Relaxed crystal structures

MgGa2Te2Se2 (C2), relaxed in HSEsol:
{"group": "C2", "cell": {"a": 8.287, "b": 11.066, "c": 5.878, "beta": 133.04}, "sites": [["Mg", "2a", 0, 0, 0], ["Ga", "2a", 0, 0.51, 0], ["Ga", "2b", 0, 0.2706, 0.5], ["Te", "4c", 0.2228, 0.6511, 0.4829], ["Se", "4c", 0.2282, 0.3782, 0.9898]]}

Mg7Ga16SnTe16Se16 (C2), relaxed in HSEsol:
{"group": "C2", "cell": {"a": 12.246, "b": 22.003, "c": 13.2, "beta": 116.56}, "sites": [["Mg", "2a", 0, 0, 0], ["Mg", "4c", 0.1279, 0.2455, 0.7496], ["Mg", "4c", 0.1283, 0.7495, 0.7526], ["Mg", "4c", 0.2479, 0.0012, 0.5089], ["Ga", "2a", 0, 0.2561, 0], ["Ga", "2a", 0, 0.7508, 0], ["Ga", "2b", 0, 0.3835, 0.5], ["Ga", "2b", 0, 0.8831, 0.5], ["Ga", "4c", 0.1144, 0.6314, 0.2449], ["Ga", "4c", 0.1211, 0.1356, 0.2483], ["Ga", "4c", 0.1268, 0.003, 0.7546], ["Ga", "4c", 0.1361, 0.5042, 0.7362], ["Ga", "4c", 0.2468, 0.8831, 0.0106], ["Ga", "4c", 0.2498, 0.7523, 0.4972], ["Sn", "2a", 0, 0.4753, 0], ["Te", "4c", 0.0472, 0.0754, 0.3757], ["Te", "4c", 0.0487, 0.5754, 0.3814], ["Te", "4c", 0.0703, 0.3213, 0.3716], ["Te", "4c", 0.0717, 0.8239, 0.3705], ["Te", "4c", 0.1725, 0.8214, 0.1342], ["Te", "4c", 0.1774, 0.3288, 0.1229], ["Te", "4c", 0.1882, 0.5712, 0.1153], ["Te", "4c", 0.1971, 0.0756, 0.1236], ["Se", "4c", 0.057, 0.1898, 0.8842], ["Se", "4c", 0.0621, 0.6873, 0.885], ["Se", "4c", 0.0717, 0.9384, 0.8735], ["Se", "4c", 0.0813, 0.4333, 0.8412], ["Se", "4c", 0.1779, 0.9379, 0.6339], ["Se", "4c", 0.1854, 0.4381, 0.6176], ["Se", "4c", 0.1995, 0.6899, 0.6221], ["Se", "4c", 0.2034, 0.1845, 0.6235]]}

Mg8Ga16OTe15Se16 (P1), relaxed in HSEsol:
{"group": "P1", "cell": {"a": 12.57, "b": 12.99, "c": 11.968, "alpha": 64.14, "beta": 60.92, "gamma": 77.47}, "sites": [["Mg", "1a", 0.001, 0, 0.9995], ["Mg", "1a", 0.507, 0.7523, 0.6218], ["Mg", "1a", 0.0001, 0.4986, 0.2463], ["Mg", "1a", 0.5098, 0.2618, 0.8687], ["Mg", "1a", 0.0292, -0.0036, 0.4787], ["Mg", "1a", 0.4681, 0.7913, 0.0942], ["Mg", "1a", 0.0065, 0.5022, 0.7454], ["Mg", "1a", 0.501, 0.244, 0.3846], ["Ga", "1a", 0.4759, -0.0061, 0.7949], ["Ga", "1a", 0.2635, -0.0017, 0.0977], ["Ga", "1a", 0.9961, 0.7518, 0.3671], ["Ga", "1a", 0.7338, 0.754, 0.7608], ["Ga", "1a", 0.4972, 0.5058, 0.0045], ["Ga", "1a", 0.2333, 0.5013, 0.3791], ["Ga", "1a", 0.9957, 0.2498, 0.6268], ["Ga", "1a", 0.7363, 0.2508, 0.0087], ["Ga", "1a", 0.4951, 0.0039, 0.248], ["Ga", "1a", 0.235, -0.0038, 0.6393], ["Ga", "1a", 0.9965, 0.7501, 0.8758], ["Ga", "1a", 0.7285, 0.7531, 0.2495], ["Ga", "1a", 0.4965, 0.5044, 0.4909], ["Ga", "1a", 0.2363, 0.5016, 0.8807], ["Ga", "1a", 1.003, 0.2428, 0.1271], ["Ga", "1a", 0.7334, 0.2424, 0.5132], ["O", "1a", 0.3899, 0.9221, -0.0096], ["Te", "1a", 0.3477, 0.1225, 0.6655], ["Te", "1a", 0.8543, 0.6249, 0.6218], ["Te", "1a", 0.8435, 0.8809, 0.2742], ["Te", "1a", 0.3567, 0.3674, 0.2496], ["Te", "1a", 0.3536, 0.6317, 0.8971], ["Te", "1a", 0.8513, 0.1187, 0.8747], ["Te", "1a", 0.8501, 0.3777, 0.5238], ["Te", "1a", 0.3542, 0.87, 0.4979], ["Te", "1a", 0.3517, 0.1323, 0.1417], ["Te", "1a", 0.85, 0.6188, 0.1206], ["Te", "1a", 0.8655, 0.8855, 0.7567], ["Te", "1a", 0.3572, 0.3733, 0.743], ["Te", "1a", 0.3549, 0.6361, 0.382], ["Te", "1a", 0.8601, 0.1118, 0.377], ["Te", "1a", 0.8596, 0.3764, 0.0223], ["Se", "1a", 0.1292, 0.3668, 0.1161], ["Se", "1a", 0.1361, 0.1281, -0.0068], ["Se", "1a", 0.6226, 0.1173, 0.754], ["Se", "1a", 0.608, 0.884, 0.6568], ["Se", "1a", 0.1444, 0.8681, 0.3349], ["Se", "1a", 0.1264, 0.6304, 0.2473], ["Se", "1a", 0.6112, 0.6369, 1.0003], ["Se", "1a", 0.6333, 0.3895, 0.8789], ["Se", "1a", 0.1268, 0.3692, 0.6154], ["Se", "1a", 0.1333, 0.1306, 0.5056], ["Se", "1a", 0.6254, 0.1183, 0.2442], ["Se", "1a", 0.6179, 0.884, 0.1236], ["Se", "1a", 0.1259, 0.8643, 0.8745], ["Se", "1a", 0.1303, 0.6328, 0.7513], ["Se", "1a", 0.6257, 0.6209, 0.4862], ["Se", "1a", 0.6295, 0.3758, 0.3803]]}

Mg7HgGa16Te16Se16 (C2), relaxed in HSEsol:
{"group": "C2", "cell": {"a": 12.083, "b": 22.208, "c": 13.014, "beta": 115.44}, "sites": [["Mg", "2a", 0, 0, 0], ["Mg", "4c", 0.1249, 0.2504, 0.7499], ["Mg", "4c", 0.125, 0.7503, 0.7503], ["Mg", "4c", 0.2495, 0.5001, 0.4997], ["Hg", "2a", 0, 0.5065, 0], ["Ga", "2a", 0, 0.2547, 0], ["Ga", "2a", 0, 0.7552, 0], ["Ga", "2b", 0, 0.3852, 0.5], ["Ga", "2b", 0, 0.8853, 0.5], ["Ga", "4c", 0.1243, 0.0048, 0.7491], ["Ga", "4c", 0.1249, 0.5044, 0.7509], ["Ga", "4c", 0.1259, 0.1351, 0.2505], ["Ga", "4c", 0.1256, 0.6357, 0.2506], ["Ga", "4c", 0.248, 0.3855, 0.9995], ["Ga", "4c", 0.2499, 0.7552, 0.5004], ["Te", "4c", 0.051, 0.5752, 0.3792], ["Te", "4c", 0.0519, 0.0754, 0.3807], ["Te", "4c", 0.0738, 0.3257, 0.3696], ["Te", "4c", 0.0738, 0.8256, 0.3697], ["Te", "4c", 0.176, 0.3251, 0.1301], ["Te", "4c", 0.1766, 0.8256, 0.1298], ["Te", "4c", 0.1989, 0.0751, 0.1198], ["Te", "4c", 0.2037, 0.5778, 0.1212], ["Se", "4c", 0.0538, 0.1889, 0.88], ["Se", "4c", 0.0542, 0.6891, 0.8807], ["Se", "4c", 0.0675, 0.438, 0.8672], ["Se", "4c", 0.072, 0.9392, 0.8701], ["Se", "4c", 0.1793, 0.4391, 0.6306], ["Se", "4c", 0.1799, 0.939, 0.6309], ["Se", "4c", 0.195, 0.1895, 0.6186], ["Se", "4c", 0.1948, 0.6891, 0.619]]}

PbMg7Ga16Te16Se16 (C2), relaxed in HSEsol:
{"group": "C2", "cell": {"a": 12.246, "b": 22.046, "c": 13.182, "beta": 116.23}, "sites": [["Pb", "2a", 0, 0, 0], ["Mg", "2a", 0, 0.5181, 0], ["Mg", "4c", 0.127, 0.2679, 0.752], ["Mg", "4c", 0.1273, 0.7638, 0.7495], ["Mg", "4c", 0.2493, 0.5184, 0.5084], ["Ga", "2a", 0, 0.2676, 0], ["Ga", "2a", 0, 0.7739, 0], ["Ga", "2b", 0, 0.4017, 0.5], ["Ga", "2b", 0, 0.9013, 0.5], ["Ga", "4c", 0.1184, 0.1503, 0.2477], ["Ga", "4c", 0.1239, 0.522, 0.7526], ["Ga", "4c", 0.1237, 0.6535, 0.2495], ["Ga", "4c", 0.1347, 0.0212, 0.739], ["Ga", "4c", 0.2441, 0.4005, 0.008], ["Ga", "4c", 0.2497, 0.271, 0.4986], ["Te", "4c", 0.0488, 0.0922, 0.3799], ["Te", "4c", 0.051, 0.5932, 0.378], ["Te", "4c", 0.0709, 0.8397, 0.3711], ["Te", "4c", 0.0726, 0.3423, 0.3711], ["Te", "4c", 0.1715, 0.3382, 0.1327], ["Te", "4c", 0.1776, 0.8461, 0.1235], ["Te", "4c", 0.1979, 0.5929, 0.1234], ["Te", "4c", 0.1991, 0.0941, 0.1198], ["Se", "4c", 0.0543, 0.7075, 0.8825], ["Se", "4c", 0.0596, 0.2045, 0.8826], ["Se", "4c", 0.0707, 0.4566, 0.8725], ["Se", "4c", 0.0825, 0.9481, 0.8432], ["Se", "4c", 0.1772, 0.4563, 0.6338], ["Se", "4c", 0.1841, 0.9557, 0.619], ["Se", "4c", 0.1975, 0.2078, 0.6216], ["Se", "4c", 0.2017, 0.7038, 0.6212]]}

Mg7CdGa16Te16Se16 (C2), relaxed in HSEsol:
{"group": "C2", "cell": {"a": 12.093, "b": 22.194, "c": 13.017, "beta": 115.47}, "sites": [["Mg", "2a", 0, 0, 0], ["Mg", "4c", 0.1249, 0.2501, 0.7499], ["Mg", "4c", 0.125, 0.7501, 0.7502], ["Mg", "4c", 0.2497, 0.5, 0.4997], ["Cd", "2a", 0, 0.5034, 0], ["Ga", "2a", 0, 0.2548, 0], ["Ga", "2a", 0, 0.7549, 0], ["Ga", "2b", 0, 0.3851, 0.5], ["Ga", "2b", 0, 0.8852, 0.5], ["Ga", "4c", 0.1245, 0.0048, 0.7494], ["Ga", "4c", 0.1251, 0.5045, 0.7504], ["Ga", "4c", 0.1253, 0.6355, 0.2505], ["Ga", "4c", 0.1257, 0.1351, 0.2503], ["Ga", "4c", 0.2491, 0.3852, 0.9997], ["Ga", "4c", 0.2498, 0.755, 0.5002], ["Te", "4c", 0.0511, 0.5752, 0.3796], ["Te", "4c", 0.0519, 0.0753, 0.3805], ["Te", "4c", 0.0738, 0.3254, 0.3698], ["Te", "4c", 0.0738, 0.8255, 0.3698], ["Te", "4c", 0.1761, 0.3252, 0.1301], ["Te", "4c", 0.1763, 0.8253, 0.1299], ["Te", "4c", 0.1989, 0.0752, 0.1199], ["Te", "4c", 0.2021, 0.577, 0.121], ["Se", "4c", 0.0539, 0.1889, 0.8803], ["Se", "4c", 0.0543, 0.689, 0.8806], ["Se", "4c", 0.0689, 0.4379, 0.8674], ["Se", "4c", 0.0714, 0.9391, 0.8698], ["Se", "4c", 0.1794, 0.439, 0.6305], ["Se", "4c", 0.1796, 0.939, 0.6308], ["Se", "4c", 0.1953, 0.1893, 0.6188], ["Se", "4c", 0.195, 0.689, 0.6191]]}

Mg7ZnGa16Te16Se16 (C2), relaxed in HSEsol:
{"group": "C2", "cell": {"a": 12.024, "b": 22.237, "c": 12.966, "beta": 115.48}, "sites": [["Mg", "2a", 0, 0, 0], ["Mg", "4c", 0.1248, 0.2514, 0.7504], ["Mg", "4c", 0.1254, 0.7506, 0.7496], ["Mg", "4c", 0.2492, 0.001, 0.4971], ["Zn", "2a", 0, 0.5039, 0], ["Ga", "2a", 0, 0.2547, 0], ["Ga", "2a", 0, 0.7576, 0], ["Ga", "2b", 0, 0.3863, 0.5], ["Ga", "2b", 0, 0.8859, 0.5], ["Ga", "4c", 0.1221, 0.5059, 0.7529], ["Ga", "4c", 0.1242, 0.1353, 0.2495], ["Ga", "4c", 0.124, 0.6361, 0.2485], ["Ga", "4c", 0.1287, 0.0051, 0.7512], ["Ga", "4c", 0.2456, 0.3867, 0.0007], ["Ga", "4c", 0.2498, 0.7552, 0.4992], ["Te", "4c", 0.0482, 0.0759, 0.3788], ["Te", "4c", 0.0519, 0.5765, 0.3804], ["Te", "4c", 0.0736, 0.826, 0.3691], ["Te", "4c", 0.0745, 0.3263, 0.3703], ["Te", "4c", 0.1751, 0.3254, 0.1317], ["Te", "4c", 0.1783, 0.8279, 0.1301], ["Te", "4c", 0.1916, 0.5739, 0.1159], ["Te", "4c", 0.1987, 0.076, 0.1186], ["Se", "4c", 0.0553, 0.6908, 0.8819], ["Se", "4c", 0.0563, 0.1892, 0.8812], ["Se", "4c", 0.0643, 0.4423, 0.8745], ["Se", "4c", 0.0721, 0.9394, 0.8691], ["Se", "4c", 0.1787, 0.4402, 0.6337], ["Se", "4c", 0.1813, 0.9395, 0.6299], ["Se", "4c", 0.1947, 0.1895, 0.6203], ["Se", "4c", 0.1955, 0.6891, 0.6187]]}

Mg7BeGa16Te16Se16 (C2), relaxed in HSEsol:
{"group": "C2", "cell": {"a": 11.937, "b": 22.301, "c": 12.903, "beta": 115.45}, "sites": [["Mg", "2a", 0, 0, 0], ["Mg", "4c", 0.1248, 0.2528, 0.7508], ["Mg", "4c", 0.1258, 0.7509, 0.7488], ["Mg", "4c", 0.2476, 0.0021, 0.4932], ["Be", "2a", 0, 0.5035, 0], ["Ga", "2a", 0, 0.2548, 0], ["Ga", "2a", 0, 0.7604, 0], ["Ga", "2b", 0, 0.3876, 0.5], ["Ga", "2b", 0, 0.8867, 0.5], ["Ga", "4c", 0.1185, 0.5075, 0.7563], ["Ga", "4c", 0.1221, 0.6365, 0.2458], ["Ga", "4c", 0.1227, 0.1354, 0.2482], ["Ga", "4c", 0.1339, 0.0053, 0.7533], ["Ga", "4c", 0.2419, 0.3884, 0.0023], ["Ga", "4c", 0.2494, 0.7551, 0.4978], ["Te", "4c", 0.0438, 0.0764, 0.3765], ["Te", "4c", 0.0527, 0.5778, 0.3813], ["Te", "4c", 0.0734, 0.8266, 0.3681], ["Te", "4c", 0.0756, 0.327, 0.3712], ["Te", "4c", 0.174, 0.3255, 0.1338], ["Te", "4c", 0.1785, 0.5698, 0.1099], ["Te", "4c", 0.1805, 0.8307, 0.13], ["Te", "4c", 0.1987, 0.0769, 0.1167], ["Se", "4c", 0.0566, 0.6928, 0.8834], ["Se", "4c", 0.0587, 0.1895, 0.8822], ["Se", "4c", 0.0596, 0.4473, 0.884], ["Se", "4c", 0.0726, 0.9398, 0.8681], ["Se", "4c", 0.1774, 0.4416, 0.6376], ["Se", "4c", 0.1832, 0.9402, 0.6286], ["Se", "4c", 0.1947, 0.1895, 0.6225], ["Se", "4c", 0.196, 0.6889, 0.618]]}

CaMg7Ga16Te16Se16 (C2), relaxed in HSEsol:
{"group": "C2", "cell": {"a": 12.252, "b": 21.992, "c": 13.144, "beta": 115.87}, "sites": [["Ca", "2a", 0, 0, 0], ["Mg", "2a", 0, 0.5177, 0], ["Mg", "4c", 0.1254, 0.2672, 0.7512], ["Mg", "4c", 0.1265, 0.7639, 0.7495], ["Mg", "4c", 0.2498, 0.0168, 0.4941], ["Ga", "2a", 0, 0.2667, 0], ["Ga", "2a", 0, 0.7733, 0], ["Ga", "2b", 0, 0.4013, 0.5], ["Ga", "2b", 0, 0.9008, 0.5], ["Ga", "4c", 0.1223, 0.1496, 0.2488], ["Ga", "4c", 0.122, 0.5222, 0.7507], ["Ga", "4c", 0.1248, 0.6527, 0.2498], ["Ga", "4c", 0.1318, 0.0208, 0.7423], ["Ga", "4c", 0.2414, 0.4, 0.0045], ["Ga", "4c", 0.2497, 0.2709, 0.4994], ["Te", "4c", 0.0497, 0.0913, 0.3797], ["Te", "4c", 0.0536, 0.5926, 0.38], ["Te", "4c", 0.0717, 0.8399, 0.3706], ["Te", "4c", 0.0734, 0.3419, 0.3711], ["Te", "4c", 0.1717, 0.3377, 0.1315], ["Te", "4c", 0.1774, 0.8452, 0.125], ["Te", "4c", 0.1985, 0.5922, 0.1225], ["Te", "4c", 0.202, 0.0928, 0.1215], ["Se", "4c", 0.0531, 0.7067, 0.8817], ["Se", "4c", 0.0569, 0.2034, 0.8807], ["Se", "4c", 0.0682, 0.4559, 0.8703], ["Se", "4c", 0.0828, 0.9491, 0.8533], ["Se", "4c", 0.1765, 0.4559, 0.6326], ["Se", "4c", 0.1823, 0.9547, 0.623], ["Se", "4c", 0.1968, 0.2069, 0.6214], ["Se", "4c", 0.2, 0.704, 0.62]]}

Mg8Ga16Te16Se15S (P1), relaxed in HSEsol:
{"group": "P1", "cell": {"a": 12.607, "b": 12.995, "c": 12.104, "alpha": 64.48, "beta": 61.28, "gamma": 78.06}, "sites": [["Mg", "1a", 0.001, 0, 0.9995], ["Mg", "1a", 0.4987, 0.7476, 0.6266], ["Mg", "1a", 0.0066, 0.4942, 0.2436], ["Mg", "1a", 0.5013, 0.2479, 0.8748], ["Mg", "1a", 0.0012, -0.002, 0.4995], ["Mg", "1a", 0.5004, 0.7484, 0.125], ["Mg", "1a", 0.0005, 0.4993, 0.7487], ["Mg", "1a", 0.4997, 0.2486, 0.3749], ["Ga", "1a", 0.491, -0.0013, 0.7542], ["Ga", "1a", 0.2304, -0.0014, 0.1349], ["Ga", "1a", 0.9905, 0.7479, 0.3786], ["Ga", "1a", 0.73, 0.7484, 0.7595], ["Ga", "1a", 0.4901, 0.4978, 0.0051], ["Ga", "1a", 0.23, 0.4984, 0.3848], ["Ga", "1a", 0.9907, 0.2487, 0.6292], ["Ga", "1a", 0.7308, 0.2486, 0.0102], ["Ga", "1a", 0.4905, -0.0011, 0.255], ["Ga", "1a", 0.2299, -0.0019, 0.6358], ["Ga", "1a", 0.9902, 0.7482, 0.8802], ["Ga", "1a", 0.7303, 0.7483, 0.2606], ["Ga", "1a", 0.4896, 0.4986, 0.506], ["Ga", "1a", 0.2272, 0.4954, 0.8886], ["Ga", "1a", 0.9943, 0.2533, 0.1268], ["Ga", "1a", 0.7307, 0.2493, 0.5091], ["Te", "1a", 0.3498, 0.8683, 0.0012], ["Te", "1a", 0.3492, 0.1289, 0.6493], ["Te", "1a", 0.8493, 0.618, 0.626], ["Te", "1a", 0.8495, 0.8795, 0.2737], ["Te", "1a", 0.3483, 0.3674, 0.2517], ["Te", "1a", 0.3471, 0.6266, 0.9012], ["Te", "1a", 0.8496, 0.1184, 0.8763], ["Te", "1a", 0.8526, 0.38, 0.5194], ["Te", "1a", 0.3491, 0.8681, 0.5017], ["Te", "1a", 0.3491, 0.1294, 0.1489], ["Te", "1a", 0.8503, 0.6176, 0.1274], ["Te", "1a", 0.8494, 0.8787, 0.7738], ["Te", "1a", 0.3489, 0.3668, 0.7531], ["Te", "1a", 0.349, 0.6288, 0.3993], ["Te", "1a", 0.8534, 0.1213, 0.3731], ["Te", "1a", 0.8501, 0.3801, 0.0232], ["S", "1a", 0.1172, 0.3736, 0.1101], ["Se", "1a", 0.1237, 0.1312, 0.0087], ["Se", "1a", 0.6238, 0.1177, 0.7423], ["Se", "1a", 0.6223, 0.8792, 0.6336], ["Se", "1a", 0.1227, 0.8669, 0.3678], ["Se", "1a", 0.1225, 0.6281, 0.2584], ["Se", "1a", 0.6221, 0.6175, 0.9931], ["Se", "1a", 0.6232, 0.3791, 0.884], ["Se", "1a", 0.1227, 0.3675, 0.6184], ["Se", "1a", 0.1228, 0.1288, 0.5095], ["Se", "1a", 0.6229, 0.1177, 0.2437], ["Se", "1a", 0.6225, 0.8792, 0.1346], ["Se", "1a", 0.1221, 0.8676, 0.8692], ["Se", "1a", 0.1227, 0.6287, 0.76], ["Se", "1a", 0.6221, 0.6175, 0.4943], ["Se", "1a", 0.6215, 0.3795, 0.3847]]}
